Si3GeC2O4 (C2)

Si3GeC2O4 was modelled from Ge2CO2 (I-4m2; itself a randomly generated crystal) by replacing 75% of the Ge by Si in an ordered pattern.

How was it computed?
We optimised the atoms and lattice with plane-wave PBE+D3(BJ) in VASP, keeping the symmetry. We then ran rSCAN (GPAW) on the result. For comparison we relaxed it with the machine-learned potential MACE-MPA-0+D3(BJ).

Computing times, on virtual CPUs of a shared server
Method | k-points | One run
PBE+D3(BJ) (VASP) | 6×6×6 | not given
rSCAN (GPAW) | 6×6×6 | 9.5 min on 2 CPUs
MACE-MPA-0+D3(BJ) | n/a | under 1 s on 1 CPU
One run is the wall time to compute the 10-atom cell from scratch, at fixed geometry with those k-points, plus any analysis of its bands, orbitals and charges, which differs between methods.

The formation energy's elemental references include diamond-cubic C.

Where are the atoms?
The crystal is monoclinic (C2). Its primitive cell in fractional coordinates:
a, b, c = 4.232, 4.232, 6.543 Å; α, β, γ = 108.87°, 89.93°, 90.21°
C 0.0083 0.5039 0.9925
C 0.4917 0.9887 0.9925
O 0.5036 0.3431 0.6902
O 0.9964 0.8472 0.6902
O 0.0156 0.1455 0.3226
O 0.4844 0.6771 0.3226
Si 0.75 0.6595 0.8191
Si 0.25 0.1586 0.8172
Si 0.25 0.8384 0.1769
Ge 0.75 0.338 0.176

What is known of its stability?
At 0 K, PBE+D3(BJ) finds no imaginary vibration at the zone centre, though MACE-MPA-0+D3(BJ) finds almost no stiffness against one strain.

What does the calculation predict?
Property | PBE+D3(BJ) | MACE-MPA-0+D3(BJ) | rSCAN
Band gap (eV) | 2.37 | n/a | 2.86
Formation energy (eV/atom) | −1.379 | −1.446 | n/a
Volume per atom (Å³) | 11.09 | 12.19 | n/a
Mean static permittivity | 7.2 | n/a | n/a

In PBE+D3(BJ) the gap is nearly direct in this ordered cell; the valence edge is mainly C p and O p.